Relaxed structures from a DFT study of these cases:
- W on Si's site in MoSi2 (I4/mmm)
- W on Mo's site in MoSi2 (I4/mmm)

They can include metastable forms and reference structures, such as a clean host or a free molecule. Learned potentials proposed many of the starting structures, and made any amorphous part.

A periodic cell (Mo74Si150W), relaxed in r2SCAN:
225
Lattice="-16.0086 0 0 0 16.0086 0 -8.0043 8.0043 -11.7282" pbc="T T T"
Si -22.41 9.607 -10.439
Si -19.21 9.605 -10.44
Si -16.009 9.605 -10.44
Si -12.808 9.605 -10.44
Si -9.607 9.607 -10.439
Si -22.412 12.808 -10.44
Si -19.21 12.807 -10.44
Si -16.009 12.807 -10.44
Si -12.807 12.807 -10.44
Si -9.605 12.808 -10.44
Si -22.412 16.009 -10.44
Si -19.21 16.009 -10.44
Si -16.009 16.009 -10.44
Si -12.807 16.009 -10.44
Si -9.605 16.009 -10.44
Si -22.412 19.21 -10.44
Si -19.21 19.21 -10.44
Si -16.009 19.21 -10.44
Si -12.807 19.21 -10.44
Si -9.605 19.21 -10.44
Si -22.41 22.41 -10.439
Si -19.21 22.412 -10.44
Si -16.009 22.412 -10.44
Si -12.808 22.412 -10.44
Si -9.607 22.41 -10.439
Si -20.81 8.004 -9.107
Si -17.609 8.004 -9.107
Si -14.408 8.004 -9.107
Si -11.207 8.004 -9.107
Si -8.004 8.004 -9.107
Si -20.81 11.207 -9.106
Si -17.609 11.206 -9.107
Si -14.408 11.206 -9.107
Si -11.207 11.207 -9.106
Si -8.004 11.207 -9.107
Si -20.811 14.408 -9.107
Si -17.609 14.408 -9.107
Si -14.408 14.408 -9.107
Si -11.206 14.408 -9.107
Si -8.004 14.408 -9.107
Si -20.811 17.609 -9.107
Si -17.609 17.609 -9.107
Si -14.408 17.609 -9.107
Si -11.206 17.609 -9.107
Si -8.004 17.609 -9.107
Si -20.81 20.81 -9.106
Si -17.609 20.811 -9.107
Si -14.408 20.811 -9.107
Si -11.207 20.81 -9.106
Si -8.004 20.81 -9.107
Mo -19.21 6.403 -7.819
Mo -16.009 6.403 -7.819
Mo -12.807 6.403 -7.819
Mo -9.606 6.403 -7.819
Mo -6.403 6.403 -7.819
Mo -19.21 9.605 -7.819
Mo -16.009 9.605 -7.819
Mo -12.807 9.605 -7.819
Mo -9.606 9.606 -7.819
Mo -6.403 9.606 -7.819
Mo -19.21 12.807 -7.819
Mo -16.009 12.807 -7.819
Mo -12.807 12.807 -7.819
Mo -9.605 12.807 -7.819
Mo -6.403 12.807 -7.819
Mo -19.21 16.009 -7.819
Mo -16.009 16.009 -7.819
Mo -12.807 16.009 -7.819
Mo -9.605 16.009 -7.819
Mo -6.403 16.009 -7.819
Mo -19.21 19.21 -7.819
Mo -16.009 19.21 -7.819
Mo -12.807 19.21 -7.819
Mo -9.605 19.21 -7.819
Mo -6.403 19.21 -7.819
Si -17.609 4.803 -6.531
Si -14.408 4.803 -6.531
Si -11.206 4.803 -6.531
Si -8.004 4.803 -6.531
Si -4.803 4.803 -6.531
Si -17.609 8.004 -6.531
Si -14.408 8.004 -6.531
Si -11.205 8.004 -6.531
Si -8.004 8.004 -6.531
Si -4.803 8.004 -6.531
Si -17.609 11.206 -6.531
Si -14.408 11.206 -6.531
Si -11.206 11.206 -6.531
Si -8.004 11.205 -6.531
Si -4.803 11.206 -6.531
Si -17.609 14.408 -6.53
Si -14.408 14.408 -6.53
Si -11.206 14.408 -6.531
Si -8.004 14.408 -6.531
Si -4.803 14.408 -6.531
Si -17.609 17.609 -6.53
Si -14.408 17.609 -6.53
Si -11.206 17.609 -6.531
Si -8.004 17.609 -6.531
Si -4.803 17.609 -6.531
Si -19.21 6.404 -5.198
Si -16.009 6.403 -5.197
Si -12.807 6.404 -5.198
Si -9.605 6.403 -5.198
Si -6.403 6.403 -5.198
Si -19.21 9.605 -5.198
Si -16.009 9.605 -5.197
Si -12.807 9.605 -5.198
Si -9.605 9.605 -5.198
Si -6.403 9.605 -5.198
Si -19.21 12.807 -5.198
Si -16.009 12.807 -5.197
Si -12.807 12.807 -5.198
Si -9.605 12.807 -5.198
Si -6.404 12.807 -5.198
Si -19.21 16.009 -5.197
Si -16.009 16.009 -5.197
Si -12.807 16.009 -5.197
Si -9.605 16.009 -5.197
Si -6.403 16.009 -5.197
Si -19.21 19.21 -5.198
Si -16.009 19.21 -5.197
Si -12.807 19.21 -5.198
Si -9.605 19.21 -5.198
Si -6.404 19.21 -5.198
Mo -17.61 4.803 -3.909
Mo -14.408 4.803 -3.909
Mo -11.206 4.803 -3.91
Mo -8.004 4.803 -3.91
Mo -4.803 4.803 -3.91
Mo -17.61 8.004 -3.909
Mo -14.408 8.004 -3.909
Mo -11.206 8.004 -3.91
Mo -8.004 8.004 -3.91
Mo -4.803 8.004 -3.91
Mo -17.61 11.206 -3.909
Mo -14.408 11.206 -3.909
Mo -11.206 11.206 -3.91
Mo -8.004 11.206 -3.91
Mo -4.803 11.206 -3.91
Mo -17.61 14.407 -3.909
Mo -14.407 14.407 -3.909
Mo -11.206 14.408 -3.909
Mo -8.004 14.408 -3.909
Mo -4.803 14.408 -3.909
Mo -17.61 17.61 -3.909
Mo -14.407 17.61 -3.909
Mo -11.206 17.61 -3.909
Mo -8.004 17.61 -3.909
Mo -4.803 17.61 -3.909
Si -16.009 3.203 -2.621
Si -12.806 3.203 -2.622
Si -9.605 3.202 -2.621
Si -6.404 3.202 -2.621
Si -3.203 3.203 -2.622
Si -16.009 6.404 -2.621
Si -12.807 6.404 -2.621
Si -9.605 6.404 -2.622
Si -6.404 6.404 -2.622
Si -3.202 6.404 -2.621
Si -16.009 9.605 -2.621
Si -12.807 9.605 -2.621
Si -9.605 9.605 -2.622
Si -6.404 9.605 -2.622
Si -3.202 9.605 -2.621
Si -16.009 12.806 -2.621
Si -12.806 12.806 -2.622
Si -9.605 12.807 -2.621
Si -6.404 12.807 -2.621
Si -3.203 12.806 -2.622
Si -16.009 16.009 -2.621
Si -12.806 16.009 -2.621
Si -9.605 16.009 -2.621
Si -6.404 16.009 -2.621
Si -3.203 16.009 -2.621
Si -14.405 1.603 -1.289
Si -11.205 1.601 -1.288
Si -8.004 1.601 -1.288
Si -4.803 1.601 -1.288
Si -1.603 1.603 -1.289
Si -14.408 4.803 -1.288
Si -11.206 4.803 -1.288
Si -8.004 4.803 -1.288
Si -4.803 4.803 -1.288
Si -1.601 4.803 -1.288
Si -14.408 8.004 -1.288
Si -11.206 8.004 -1.288
Si -8.004 8.004 -1.288
Si -4.803 8.004 -1.288
Si -1.601 8.004 -1.288
Si -14.408 11.205 -1.288
Si -11.206 11.206 -1.288
Si -8.004 11.206 -1.288
Si -4.803 11.206 -1.288
Si -1.601 11.205 -1.288
Si -14.405 14.405 -1.289
Si -11.205 14.408 -1.288
Si -8.004 14.408 -1.288
Si -4.803 14.408 -1.288
Si -1.603 14.405 -1.289
Mo -12.805 0 0
Mo -9.605 0 0
Mo -6.404 0 0
Mo -3.204 0 0
W 0 0 0
Mo -12.807 3.202 0
Mo -9.605 3.202 0
Mo -6.403 3.202 0
Mo -3.202 3.202 0
Mo 0 3.204 0
Mo -12.807 6.403 0
Mo -9.605 6.404 0
Mo -6.404 6.404 0
Mo -3.202 6.403 0
Mo 0 6.404 0
Mo -12.807 9.605 0
Mo -9.605 9.605 0
Mo -6.404 9.605 0
Mo -3.202 9.605 0
Mo 0 9.605 0
Mo -12.807 12.807 0
Mo -9.605 12.807 0
Mo -6.403 12.807 0
Mo -3.202 12.807 0
Mo 0 12.805 0

A periodic cell (Mo75Si149W), relaxed in r2SCAN:
225
Lattice="-16.0086 0 0 0 16.0086 0 -8.0043 8.0043 -11.7282" pbc="T T T"
Mo -11.212 8.01 -11.712
Mo -7.998 8.01 -11.712
Mo -11.212 20.805 -11.712
Mo -7.998 20.805 -11.712
Si -22.389 9.628 -10.43
Si -19.209 9.607 -10.44
Si -16.01 9.607 -10.44
Si -12.83 9.628 -10.43
Si -9.605 9.628 -10.42
Si -22.41 12.809 -10.44
Si -19.209 12.808 -10.442
Si -16.01 12.808 -10.442
Si -12.808 12.809 -10.44
Si -9.605 12.807 -10.441
Si -22.41 16.007 -10.44
Si -19.209 16.008 -10.442
Si -16.01 16.008 -10.442
Si -12.808 16.007 -10.44
Si -9.605 16.008 -10.441
Si -22.389 19.187 -10.43
Si -19.209 19.209 -10.44
Si -16.01 19.209 -10.44
Si -12.83 19.187 -10.43
Si -9.605 19.188 -10.42
Si -22.389 22.412 -10.42
Si -19.21 22.412 -10.441
Si -16.009 22.412 -10.441
Si -12.83 22.412 -10.42
Si -9.605 22.412 -10.382
Si -20.807 8.005 -9.102
Si -17.609 8.003 -9.107
Si -14.412 8.005 -9.102
Si -11.213 8.011 -9.088
Si -7.998 8.011 -9.088
Si -20.806 11.211 -9.105
Si -17.609 11.205 -9.109
Si -14.413 11.211 -9.105
Si -11.207 11.21 -9.102
Si -8.004 11.21 -9.102
Si -20.812 14.408 -9.109
Si -17.609 14.408 -9.111
Si -14.406 14.408 -9.109
Si -11.205 14.408 -9.107
Si -8.005 14.408 -9.107
Si -20.806 17.604 -9.105
Si -17.609 17.611 -9.109
Si -14.413 17.604 -9.105
Si -11.207 17.605 -9.102
Si -8.004 17.605 -9.102
Si -20.807 20.81 -9.102
Si -17.609 20.812 -9.107
Si -14.412 20.81 -9.102
Si -11.213 20.805 -9.088
Si -7.998 20.805 -9.088
Mo -19.211 6.403 -7.819
Mo -16.008 6.403 -7.819
Mo -12.806 6.403 -7.813
Mo -9.605 6.403 -7.819
Mo -6.404 6.403 -7.813
Mo -19.21 9.604 -7.82
Mo -16.009 9.604 -7.82
Mo -12.807 9.605 -7.817
Mo -9.605 9.604 -7.813
Mo -6.403 9.605 -7.817
Mo -19.211 12.807 -7.822
Mo -16.008 12.807 -7.822
Mo -12.806 12.807 -7.82
Mo -9.605 12.807 -7.819
Mo -6.405 12.807 -7.82
Mo -19.211 16.009 -7.822
Mo -16.008 16.009 -7.822
Mo -12.806 16.009 -7.82
Mo -9.605 16.009 -7.819
Mo -6.405 16.009 -7.82
Mo -19.21 19.211 -7.82
Mo -16.009 19.211 -7.82
Mo -12.807 19.21 -7.817
Mo -9.605 19.211 -7.813
Mo -6.403 19.21 -7.817
Si -17.609 4.804 -6.532
Si -14.409 4.803 -6.529
Si -11.206 4.803 -6.522
Si -8.004 4.803 -6.522
Si -4.801 4.803 -6.529
Si -17.609 8.003 -6.532
Si -14.409 8.004 -6.529
Si -11.206 8.004 -6.522
Si -8.004 8.004 -6.522
Si -4.801 8.004 -6.529
Si -17.609 11.204 -6.537
Si -14.407 11.205 -6.535
Si -11.206 11.208 -6.529
Si -8.004 11.208 -6.529
Si -4.804 11.205 -6.535
Si -17.609 14.408 -6.548
Si -14.405 14.408 -6.537
Si -11.205 14.408 -6.532
Si -8.005 14.408 -6.532
Si -4.805 14.408 -6.537
Si -17.609 17.612 -6.537
Si -14.407 17.61 -6.535
Si -11.206 17.608 -6.529
Si -8.004 17.608 -6.529
Si -4.804 17.61 -6.535
Si -19.211 6.403 -5.197
Si -16.008 6.403 -5.197
Si -12.807 6.403 -5.193
Si -9.605 6.403 -5.191
Si -6.403 6.403 -5.193
Si -19.21 9.599 -5.202
Si -16.008 9.599 -5.202
Si -12.803 9.602 -5.198
Si -9.605 9.605 -5.193
Si -6.407 9.602 -5.198
Si -19.216 12.802 -5.214
Si -16.003 12.802 -5.214
Si -12.801 12.807 -5.202
Si -9.605 12.807 -5.197
Si -6.409 12.807 -5.202
Si -19.216 16.014 -5.214
Si -16.003 16.014 -5.214
Si -12.801 16.009 -5.202
Si -9.605 16.009 -5.197
Si -6.409 16.009 -5.202
Si -19.21 19.216 -5.202
Si -16.008 19.216 -5.202
Si -12.803 19.214 -5.198
Si -9.605 19.21 -5.193
Si -6.407 19.214 -5.198
Mo -17.609 4.804 -3.908
Mo -14.407 4.802 -3.909
Mo -11.206 4.803 -3.908
Mo -8.005 4.803 -3.908
Mo -4.803 4.802 -3.909
Mo -17.609 8.003 -3.908
Mo -14.407 8.004 -3.909
Mo -11.206 8.004 -3.908
Mo -8.005 8.004 -3.908
Mo -4.803 8.004 -3.909
Mo -17.609 11.194 -3.921
Mo -14.406 11.204 -3.912
Mo -11.206 11.205 -3.909
Mo -8.004 11.205 -3.909
Mo -4.804 11.204 -3.912
Mo -17.609 14.408 -3.9
Mo -14.395 14.408 -3.921
Mo -11.205 14.408 -3.908
Mo -8.005 14.408 -3.908
Mo -4.815 14.408 -3.921
Mo -17.609 17.622 -3.921
Mo -14.406 17.611 -3.912
Mo -11.206 17.61 -3.909
Mo -8.004 17.61 -3.909
Mo -4.804 17.611 -3.912
Si -15.971 12.77 -2.651
Si -3.239 12.77 -2.651
Si -15.971 16.046 -2.651
Si -3.239 16.046 -2.651
Si -16.004 3.21 -2.624
Si -12.803 3.205 -2.622
Si -9.605 3.203 -2.62
Si -6.407 3.205 -2.622
Si -3.206 3.21 -2.624
Si -16.008 6.403 -2.622
Si -12.806 6.403 -2.62
Si -9.605 6.403 -2.619
Si -6.404 6.403 -2.62
Si -3.202 6.403 -2.622
Si -16.004 9.597 -2.624
Si -12.803 9.601 -2.622
Si -9.605 9.604 -2.62
Si -6.407 9.601 -2.622
Si -3.206 9.597 -2.624
Si -12.799 12.802 -2.624
Si -9.605 12.806 -2.622
Si -6.412 12.802 -2.624
Si -12.799 16.013 -2.624
Si -9.605 16.009 -2.622
Si -6.412 16.013 -2.624
Si -14.396 1.613 -1.288
Si -11.204 1.603 -1.287
Si -8.007 1.603 -1.287
Si -4.815 1.613 -1.288
Si -1.601 1.603 -1.304
Si -14.406 4.805 -1.287
Si -11.204 4.805 -1.287
Si -8.006 4.805 -1.287
Si -4.805 4.805 -1.287
Si -1.601 4.805 -1.289
Si -14.406 8.002 -1.287
Si -11.204 8.002 -1.287
Si -8.006 8.002 -1.287
Si -4.805 8.002 -1.287
Si -1.601 8.002 -1.289
Si -14.396 11.194 -1.288
Si -11.204 11.204 -1.287
Si -8.007 11.204 -1.287
Si -4.815 11.194 -1.288
Si -1.601 11.204 -1.304
Si -14.406 14.408 -1.304
Si -11.203 14.408 -1.289
Si -8.007 14.408 -1.289
Si -4.805 14.408 -1.304
W -1.601 14.408 -1.285
Mo -12.815 0.001 0
Mo -9.605 -0.001 0
Mo -6.395 0.001 0
Mo -12.805 3.204 0
Mo -9.605 3.201 0
Mo -6.406 3.204 0
Mo -3.203 3.194 0
Mo 0.001 3.194 0
Mo -12.807 6.403 0
Mo -9.605 6.403 0
Mo -6.403 6.403 0
Mo -3.201 6.403 0
Mo -0.001 6.403 0
Mo -12.805 9.603 0
Mo -9.605 9.606 0
Mo -6.406 9.603 0
Mo -3.203 9.613 0
Mo 0.001 9.613 0
Mo -12.815 12.806 0
Mo -9.605 12.808 0
Mo -6.395 12.806 0
